Relaxed structures from a DFT study of the reaction Si-H* + BCl3 → Si-BCl2* + HCl (ligand exchange on a hydrogen-ended surface) on Si(111), with one H on each top Si atom

They can include metastable forms, forms that only their symmetry keeps from distorting, and reference structures, such as a clean host or a free molecule. Many lattices were held, and may come from another functional. Learned potentials proposed many of the starting structures, and made any amorphous part.

A slab (1 B, 3 Cl, 18 H and 54 Si atoms), relaxed in r2SCAN+rVV10 with the first 27 atoms held:
76
Lattice="11.531 0 0 -5.7655 9.9861 0 0 0 27.5" pbc="T T F"
H 1.922 1.11 6
H 5.765 1.11 6
H 9.609 1.11 6
H 0 4.438 6
H 3.844 4.438 6
H 7.687 4.438 6
H -1.922 7.767 6
H 1.922 7.767 6
H 5.766 7.767 6
Si 1.922 1.11 7.496
Si 5.765 1.11 7.496
Si 9.609 1.11 7.496
Si 0 4.438 7.496
Si 3.844 4.438 7.496
Si 7.687 4.438 7.496
Si -1.922 7.767 7.496
Si 1.922 7.767 7.496
Si 5.766 7.767 7.496
Si 0 0 8.28
Si 3.844 0 8.28
Si 7.687 0 8.28
Si -1.922 3.329 8.28
Si 1.922 3.329 8.28
Si 5.766 3.329 8.28
Si -3.844 6.657 8.28
Si 0 6.657 8.28
Si 3.844 6.657 8.28
Si 0.001 0 10.627
Si 3.844 0 10.628
Si -1.922 3.328 10.628
Si 1.922 3.329 10.628
Si 5.765 3.328 10.628
Si -3.844 6.657 10.628
Si 0.001 6.658 10.628
Si 3.843 6.658 10.627
Si 1.921 9.985 10.627
Si 0 2.218 11.414
Si 3.844 2.219 11.415
Si 7.687 2.217 11.41
Si -1.92 5.548 11.41
Si 1.923 5.547 11.414
Si 5.764 5.548 11.41
Si -3.843 8.876 11.414
Si 0 8.877 11.414
Si 3.845 8.877 11.412
Si 0 2.219 13.764
Si 3.843 2.219 13.766
Si 7.686 2.211 13.759
Si -1.919 5.548 13.76
Si 1.921 5.548 13.765
Si 5.758 5.551 13.758
Si -3.844 8.875 13.765
Si -0.001 8.876 13.765
Si 3.843 8.876 13.763
Si 1.921 1.108 14.525
Si 5.764 1.108 14.528
Si 9.61 1.109 14.525
Si 0 4.437 14.526
Si 3.842 4.438 14.527
Si 7.684 4.436 14.492
Si -1.922 7.765 14.527
Si 1.922 7.767 14.525
Si 5.765 7.767 14.525
H 1.92 1.107 16.021
H 5.769 1.107 16.023
H 9.607 1.109 16.02
H -0.002 4.439 16.022
H 3.845 4.442 16.022
H 7.681 4.436 15.983
H -1.921 7.761 16.022
H 1.924 7.768 16.02
H 5.764 7.764 16.02
Cl 6.141 3.546 18.508
Cl 9.156 3.558 18.495
B 7.645 4.422 18.489
Cl 7.637 6.163 18.506

A slab (1 B, 3 Cl, 18 H and 54 Si atoms), relaxed in r2SCAN+rVV10 with the first 27 atoms held:
76
Lattice="11.531 0 0 -5.7655 9.9861 0 0 0 27.5" pbc="T T F"
H 1.922 1.11 6
H 5.765 1.11 6
H 9.609 1.11 6
H 0 4.438 6
H 3.844 4.438 6
H 7.687 4.438 6
H -1.922 7.767 6
H 1.922 7.767 6
H 5.766 7.767 6
Si 1.922 1.11 7.496
Si 5.765 1.11 7.496
Si 9.609 1.11 7.496
Si 0 4.438 7.496
Si 3.844 4.438 7.496
Si 7.687 4.438 7.496
Si -1.922 7.767 7.496
Si 1.922 7.767 7.496
Si 5.766 7.767 7.496
Si 0 0 8.28
Si 3.844 0 8.28
Si 7.687 0 8.28
Si -1.922 3.329 8.28
Si 1.922 3.329 8.28
Si 5.766 3.329 8.28
Si -3.844 6.657 8.28
Si 0 6.657 8.28
Si 3.844 6.657 8.28
Si 0.001 0.001 10.627
Si 3.843 0.001 10.628
Si 7.684 0.002 10.627
Si 1.922 3.327 10.627
Si 5.768 3.33 10.631
Si 9.609 3.326 10.629
Si -0.003 6.657 10.629
Si 3.845 6.655 10.622
Si 7.685 6.656 10.631
Si 0 2.218 11.418
Si 3.846 2.22 11.411
Si 7.689 2.22 11.423
Si -1.924 5.543 11.416
Si 1.922 5.548 11.401
Si 5.763 5.549 11.419
Si -3.843 8.876 11.416
Si -0.002 8.877 11.414
Si 3.841 8.874 11.394
Si 1.922 5.548 13.744
Si 3.837 8.873 13.733
Si 0.002 2.214 13.77
Si 3.845 2.221 13.759
Si 7.697 2.214 13.779
Si -1.919 5.532 13.77
Si 5.759 5.553 13.771
Si -3.851 8.88 13.769
Si 0.003 8.879 13.765
Si 1.928 1.113 14.529
Si 5.765 1.112 14.53
Si 9.618 1.088 14.525
Si 0.015 4.435 14.525
Si 3.834 4.438 14.522
Si 7.673 4.441 14.548
Si -1.923 7.76 14.507
Si 1.926 7.763 14.515
Si 5.751 7.776 14.52
H 9.63 1.016 16.014
H 1.933 1.123 16.022
H 5.759 1.111 16.026
H 3.804 4.431 16.015
H 0.063 4.46 16.017
H -1.901 7.743 16.01
H 1.939 7.762 16.01
H 5.722 7.817 16.01
B 7.726 4.438 16.563
H -3.144 8.398 17.315
Cl 9.006 3.6 17.41
Cl 6.528 5.276 17.516
Cl -3.81 8.888 18.298

A slab (1 B, 3 Cl, 18 H and 54 Si atoms), relaxed in r2SCAN+rVV10 with the first 27 atoms held:
76
Lattice="11.531 0 0 -5.7655 9.9861 0 0 0 27.5" pbc="T T F"
H 1.922 1.11 6
H 5.765 1.11 6
H 9.609 1.11 6
H 0 4.438 6
H 3.844 4.438 6
H 7.687 4.438 6
H -1.922 7.767 6
H 1.922 7.767 6
H 5.766 7.767 6
Si 1.922 1.11 7.496
Si 5.765 1.11 7.496
Si 9.609 1.11 7.496
Si 0 4.438 7.496
Si 3.844 4.438 7.496
Si 7.687 4.438 7.496
Si -1.922 7.767 7.496
Si 1.922 7.767 7.496
Si 5.766 7.767 7.496
Si 0 0 8.28
Si 3.844 0 8.28
Si 7.687 0 8.28
Si -1.922 3.329 8.28
Si 1.922 3.329 8.28
Si 5.766 3.329 8.28
Si -3.844 6.657 8.28
Si 0 6.657 8.28
Si 3.844 6.657 8.28
Si 0 -0.001 10.627
Si 3.844 -0.001 10.628
Si -1.921 3.328 10.628
Si 1.923 3.328 10.628
Si 5.766 3.327 10.628
Si -3.843 6.656 10.628
Si 0.002 6.657 10.628
Si 3.842 6.657 10.627
Si 1.922 9.984 10.627
Si 0.001 2.218 11.413
Si 3.845 2.218 11.414
Si 7.688 2.215 11.41
Si -1.919 5.548 11.41
Si 1.923 5.546 11.415
Si 5.764 5.548 11.409
Si -3.843 8.875 11.413
Si 0 8.876 11.414
Si 3.845 8.875 11.413
Si 0.001 2.217 13.762
Si 3.844 2.217 13.764
Si 7.687 2.209 13.759
Si -1.917 5.548 13.759
Si 1.922 5.545 13.766
Si 5.759 5.549 13.757
Si -3.843 8.875 13.763
Si 0 8.874 13.765
Si 3.844 8.874 13.763
Si 1.923 1.107 14.524
Si 5.765 1.106 14.528
Si 9.612 1.107 14.524
Si 0.001 4.435 14.527
Si 3.844 4.435 14.528
Si 7.687 4.436 14.488
Si -1.922 7.765 14.526
Si 1.922 7.765 14.525
Si 5.767 7.765 14.524
H 1.922 1.107 16.02
H 5.766 1.107 16.023
H 9.613 1.108 16.02
H -0.001 4.434 16.022
H 3.848 4.435 16.022
H 7.688 4.439 15.98
H -1.922 7.764 16.021
H 1.923 7.766 16.021
H 5.768 7.763 16.019
Cl 7.673 2.669 18.449
B 7.688 4.41 18.462
Cl -2.328 5.267 18.494
Cl 6.188 5.293 18.483

A slab (1 B, 3 Cl, 18 H and 54 Si atoms), relaxed in r2SCAN+rVV10 with the first 27 atoms held:
76
Lattice="11.531 0 0 -5.7655 9.9861 0 0 0 27.5" pbc="T T F"
H 1.922 1.11 6
H 5.765 1.11 6
H 9.609 1.11 6
H 0 4.438 6
H 3.844 4.438 6
H 7.687 4.438 6
H -1.922 7.767 6
H 1.922 7.767 6
H 5.766 7.767 6
Si 1.922 1.11 7.496
Si 5.765 1.11 7.496
Si 9.609 1.11 7.496
Si 0 4.438 7.496
Si 3.844 4.438 7.496
Si 7.687 4.438 7.496
Si -1.922 7.767 7.496
Si 1.922 7.767 7.496
Si 5.766 7.767 7.496
Si 0 0 8.28
Si 3.844 0 8.28
Si 7.687 0 8.28
Si -1.922 3.329 8.28
Si 1.922 3.329 8.28
Si 5.766 3.329 8.28
Si -3.844 6.657 8.28
Si 0 6.657 8.28
Si 3.844 6.657 8.28
Si 0.001 -0.001 10.627
Si 3.843 0.001 10.629
Si 7.687 0.002 10.628
Si -1.922 3.328 10.628
Si 1.923 3.329 10.628
Si 5.767 3.329 10.63
Si -3.844 6.658 10.628
Si 0 6.66 10.627
Si 3.843 6.656 10.626
Si 0.001 2.219 11.41
Si 3.845 2.22 11.416
Si 7.689 2.219 11.42
Si -1.92 5.548 11.408
Si 1.92 5.548 11.409
Si 5.765 5.548 11.414
Si -3.843 8.877 11.414
Si 0 8.879 11.415
Si 3.844 8.875 11.409
Si 0.004 2.218 13.759
Si 3.845 2.219 13.768
Si 7.692 2.215 13.774
Si 1.918 5.548 13.757
Si 5.762 5.549 13.764
Si -1.917 5.55 13.756
Si -3.842 8.875 13.764
Si 0.001 8.879 13.766
Si 3.845 8.872 13.757
Si 1.923 1.108 14.526
Si 5.767 1.109 14.534
Si 9.619 1.101 14.52
Si 0 4.436 14.523
Si 3.837 4.44 14.521
Si 7.692 4.443 14.508
Si -1.92 7.766 14.526
Si 1.923 7.766 14.523
Si 5.767 7.767 14.525
H 1.921 1.11 16.021
H 5.762 1.105 16.029
H 9.64 1.082 16.013
H -0.001 4.437 16.018
H 3.817 4.45 16.015
H 7.707 4.468 16.002
H -1.922 7.759 16.021
H 1.928 7.765 16.019
H 5.762 7.769 16.02
Cl 8.253 2.403 18.327
Cl 5.661 3.931 18.364
B 7.392 3.9 18.531
Cl 8.257 5.354 18.931

A slab (1 B, 3 Cl, 18 H and 54 Si atoms), relaxed in r2SCAN+rVV10 with the first 27 atoms held:
76
Lattice="11.531 0 0 -5.7655 9.9861 0 0 0 27.5" pbc="T T F"
H 1.922 1.11 6
H 5.766 1.11 6
H 9.609 1.11 6
H 0 4.438 6
H 3.844 4.438 6
H 7.687 4.438 6
H -1.922 7.767 6
H 1.922 7.767 6
H 5.766 7.767 6
Si 1.922 1.11 7.496
Si 5.766 1.11 7.496
Si 9.609 1.11 7.496
Si 0 4.438 7.496
Si 3.844 4.438 7.496
Si 7.687 4.438 7.496
Si -1.922 7.767 7.496
Si 1.922 7.767 7.496
Si 5.766 7.767 7.496
Si 0 0 8.28
Si 3.844 0 8.28
Si 7.687 0 8.28
Si -1.922 3.329 8.28
Si 1.922 3.329 8.28
Si 5.766 3.329 8.28
Si -3.844 6.658 8.28
Si 0 6.658 8.28
Si 3.844 6.658 8.28
Si 0.001 -0.001 10.627
Si 3.844 0 10.628
Si -1.921 3.328 10.628
Si 1.923 3.328 10.628
Si 5.766 3.328 10.628
Si -3.843 6.657 10.627
Si 0.002 6.658 10.626
Si 3.842 6.658 10.626
Si 1.922 9.985 10.627
Si 0.001 2.218 11.413
Si 3.845 2.219 11.415
Si 7.689 2.216 11.411
Si -1.918 5.548 11.408
Si 1.923 5.546 11.414
Si 5.764 5.549 11.408
Si -3.843 8.876 11.414
Si 0.001 8.877 11.414
Si 3.845 8.876 11.412
Si 0.001 2.217 13.764
Si 3.845 2.218 13.766
Si 7.689 2.211 13.761
Si -1.915 5.55 13.756
Si 1.922 5.545 13.764
Si 5.76 5.55 13.755
Si -3.842 8.875 13.764
Si 0.001 8.875 13.763
Si 3.844 8.874 13.762
Si 1.923 1.108 14.525
Si 5.766 1.106 14.528
Si 9.612 1.105 14.524
Si 0.001 4.435 14.526
Si 3.845 4.437 14.526
Si 7.689 4.439 14.487
Si -1.92 7.765 14.525
Si 1.922 7.764 14.525
Si 5.767 7.766 14.524
H 1.922 1.108 16.021
H 5.769 1.101 16.022
H 9.612 1.1 16.019
H -0.001 4.439 16.021
H 3.848 4.442 16.021
H 7.692 4.452 15.978
H -1.918 7.761 16.021
H 1.924 7.765 16.02
H 5.766 7.76 16.02
Cl 9.218 3.392 18.421
Cl 6.202 3.46 18.421
B 7.729 4.294 18.462
Cl 7.769 6.03 18.588

A slab (1 B, 2 Cl, 17 H and 54 Si atoms), relaxed in r2SCAN+rVV10 with the first 27 atoms held:
74
Lattice="11.531 0 0 -5.7655 9.9861 0 0 0 27.5" pbc="T T F"
H 1.922 1.11 6
H 5.765 1.11 6
H 9.609 1.11 6
H 0 4.438 6
H 3.844 4.438 6
H 7.687 4.438 6
H -1.922 7.767 6
H 1.922 7.767 6
H 5.766 7.767 6
Si 1.922 1.11 7.496
Si 5.765 1.11 7.496
Si 9.609 1.11 7.496
Si 0 4.438 7.496
Si 3.844 4.438 7.496
Si 7.687 4.438 7.496
Si -1.922 7.767 7.496
Si 1.922 7.767 7.496
Si 5.766 7.767 7.496
Si 0 0 8.28
Si 3.844 0 8.28
Si 7.687 0 8.28
Si -1.922 3.329 8.28
Si 1.922 3.329 8.28
Si 5.766 3.329 8.28
Si -3.844 6.657 8.28
Si 0 6.657 8.28
Si 3.844 6.657 8.28
Si 0.003 0.001 10.626
Si 3.844 0 10.627
Si 7.685 0.002 10.628
Si -1.92 3.327 10.629
Si 1.922 3.327 10.627
Si 5.767 3.331 10.63
Si -0.003 6.659 10.628
Si 3.846 6.657 10.622
Si 7.687 6.655 10.63
Si 0.001 2.218 11.417
Si 3.845 2.218 11.411
Si 7.689 2.221 11.421
Si -1.923 5.544 11.419
Si 1.923 5.55 11.398
Si 5.764 5.549 11.419
Si -3.842 8.875 11.412
Si 0 8.878 11.416
Si 3.844 8.876 11.397
Si 1.923 5.55 13.739
Si 3.841 8.873 13.738
Si 0.005 2.214 13.769
Si 3.847 2.219 13.76
Si 7.698 2.216 13.776
Si -1.915 5.539 13.774
Si 5.759 5.552 13.771
Si -3.842 8.874 13.761
Si 0 8.877 13.767
Si 1.929 1.105 14.525
Si 5.769 1.111 14.528
Si 9.619 1.092 14.523
Si 0.018 4.436 14.522
Si 3.833 4.438 14.518
Si 7.677 4.444 14.546
Si -1.922 7.762 14.527
Si 1.926 7.763 14.514
Si 5.76 7.777 14.518
H 9.627 1.031 16.013
H 1.932 1.104 16.02
H 5.767 1.115 16.024
H 3.795 4.431 16.01
H 0.074 4.459 16.013
H -1.926 7.762 16.023
H 1.938 7.757 16.009
H 5.744 7.816 16.01
B 7.719 4.422 16.56
Cl 9.039 3.648 17.407
Cl 6.461 5.163 17.52
